Relaxed structures: Fm-3m Ag(110) on I4/mmm Bi2O2Te(103)

6 cells of Ag(110) on 2 of Bi2O2Te(103), with [001] along [010]; the film is strained by +0.6% and −2.5% in the plane and +1.5% along its normal. The learned potential PET-MAD placed the film on the substrate, for up to three pairs of terminations. DFT then relaxed up to 6 Å on each side of the interface, with the rest of the substrate held and the rest of the film rigid, and the same atoms of each slab alone.

The interface (Ag48Bi32O32Te16), relaxed in r2SCAN+rVV10:
128
Lattice="3.9797 0 0 0 17.4279 0 0 0 48" pbc="T T F"
O 1.978 6.606 7.291
O 3.967 15.32 7.291
Bi 1.98 4.42 7.808
Bi 3.97 13.134 7.808
Te 3.973 1.726 7.912
Te 1.983 10.44 7.912
Bi 3.947 7.449 8.065
Bi 1.957 16.163 8.065
O 3.97 5.284 8.594
O 1.98 13.998 8.594
O 1.986 4.036 10.007
O 3.976 12.75 10.007
Bi 1.992 1.733 10.452
Bi 0.002 10.447 10.452
Te 1.998 7.667 10.693
Te 0.008 16.381 10.693
Bi 3.977 4.835 10.946
Bi 1.987 13.549 10.946
O 0.002 2.665 11.455
O 1.991 11.379 11.455
O 1.99 1.242 12.876
O 0 9.956 12.876
Bi 0 7.698 13.483
Bi 1.99 16.412 13.483
Te 1.99 4.917 13.6
Te 0 13.631 13.6
Bi 0 2.137 13.717
Bi 1.99 10.851 13.717
O 1.99 8.593 14.325
O 0 17.307 14.325
O 0 7.23 15.775
O 1.99 15.944 15.775
Bi 0 4.971 16.383
Bi 1.99 13.685 16.383
Te 1.99 2.191 16.499
Te 0 10.905 16.499
Bi 1.99 8.125 16.617
Bi 0 16.839 16.617
O 1.99 5.867 17.224
O 0 14.581 17.224
O 0 4.503 18.674
O 1.99 13.217 18.674
Bi 0 2.245 19.282
Bi 1.99 10.959 19.282
Te 0 8.179 19.399
Te 1.99 16.893 19.399
Bi 1.99 5.399 19.516
Bi 0 14.113 19.516
O 1.99 3.14 20.123
O 0 11.854 20.123
O 0 1.777 21.573
O 1.99 10.491 21.573
Bi 1.99 8.233 22.181
Bi 0 16.947 22.181
Te 0 5.453 22.298
Te 1.99 14.167 22.298
Bi 1.99 2.672 22.415
Bi 0 11.386 22.415
O 1.99 0.414 23.023
O 0 9.128 23.023
O 1.977 7.801 24.482
O 0.015 16.515 24.482
Bi 1.96 5.569 25.041
Bi 0.031 14.283 25.04
Te 0.002 2.651 25.192
Te 1.988 11.365 25.193
Bi 1.96 0.059 25.277
Bi 0.031 8.773 25.277
O 3.959 6.42 25.847
O 2.012 15.134 25.846
O 1.945 5.179 27.294
O 0.047 13.893 27.294
Bi 2.007 2.774 28.137
Bi 3.929 5.941 28.063
Bi 3.966 11.486 28.138
Bi 2.043 14.654 28.061
Te 0.028 0.058 28.37
Te 1.965 8.772 28.366
O 3.966 3.817 28.597
O 2.007 12.531 28.597
Ag 1.038 1.385 30.648
Ag 0.968 10.099 30.648
Ag 1.061 4.249 30.702
Ag 1.093 7.182 30.659
Ag 0.945 12.963 30.704
Ag 0.913 15.897 30.66
Ag 2.987 2.801 32.088
Ag 3.046 5.724 32.055
Ag 3.011 8.63 32.095
Ag 2.999 11.515 32.088
Ag 2.94 14.438 32.056
Ag 2.975 17.344 32.096
Ag 0.991 1.358 33.55
Ag 1.017 7.162 33.538
Ag 1.016 10.072 33.55
Ag 0.989 15.876 33.539
Ag 1.01 4.27 33.553
Ag 0.997 12.984 33.554
Ag 3 2.814 35.009
Ag 2.994 5.717 35
Ag 3.004 8.613 35.005
Ag 2.986 11.528 35.01
Ag 2.993 14.431 35
Ag 2.983 17.327 35.006
Ag 1.004 1.358 36.474
Ag 1.004 4.263 36.474
Ag 1.004 7.167 36.474
Ag 1.004 10.072 36.474
Ag 1.004 12.976 36.474
Ag 1.004 15.881 36.474
Ag 2.992 2.813 37.923
Ag 2.992 5.718 37.923
Ag 2.992 8.622 37.923
Ag 2.992 11.527 37.923
Ag 2.992 14.431 37.923
Ag 2.992 17.336 37.923
Ag 1.001 1.358 39.427
Ag 1.001 4.263 39.427
Ag 1.001 7.168 39.427
Ag 1.001 10.072 39.427
Ag 1.001 12.977 39.427
Ag 1.001 15.882 39.427
Ag 2.988 2.81 40.787
Ag 2.988 5.715 40.787
Ag 2.988 8.62 40.787
Ag 2.988 11.524 40.787
Ag 2.988 14.429 40.787
Ag 2.988 17.334 40.787

The strained slab of Fm-3m Ag(110) alone (Ag48), relaxed in r2SCAN+rVV10:
48
Lattice="3.9797 0 0 0 17.4279 0 0 0 24" pbc="T T F"
Ag 1.006 1.336 6.935
Ag 1.006 4.241 6.934
Ag 1.006 7.146 6.936
Ag 1.006 10.05 6.935
Ag 1.006 12.955 6.936
Ag 1.006 15.859 6.936
Ag 2.996 2.789 8.304
Ag 2.996 5.693 8.304
Ag 2.996 8.598 8.305
Ag 2.996 11.503 8.304
Ag 2.996 14.407 8.306
Ag 2.997 17.312 8.304
Ag 1.007 1.337 9.808
Ag 1.007 4.241 9.807
Ag 1.007 7.146 9.808
Ag 1.007 10.051 9.808
Ag 1.007 12.955 9.809
Ag 1.007 15.861 9.809
Ag 2.997 2.79 11.248
Ag 2.997 5.694 11.248
Ag 2.997 8.598 11.248
Ag 2.997 11.503 11.248
Ag 2.997 14.408 11.248
Ag 2.998 17.313 11.247
Ag 1.008 1.337 12.738
Ag 1.008 4.242 12.738
Ag 1.008 7.146 12.738
Ag 1.008 10.051 12.738
Ag 1.008 12.955 12.738
Ag 1.008 15.86 12.738
Ag 2.996 2.792 14.187
Ag 2.996 5.697 14.187
Ag 2.996 8.601 14.187
Ag 2.996 11.506 14.187
Ag 2.996 14.411 14.187
Ag 2.996 17.315 14.187
Ag 1.005 1.337 15.691
Ag 1.005 4.242 15.691
Ag 1.005 7.147 15.691
Ag 1.005 10.051 15.691
Ag 1.005 12.956 15.691
Ag 1.005 15.861 15.691
Ag 2.993 2.789 17.051
Ag 2.993 5.694 17.051
Ag 2.993 8.599 17.051
Ag 2.993 11.503 17.051
Ag 2.993 14.408 17.051
Ag 2.993 17.312 17.051
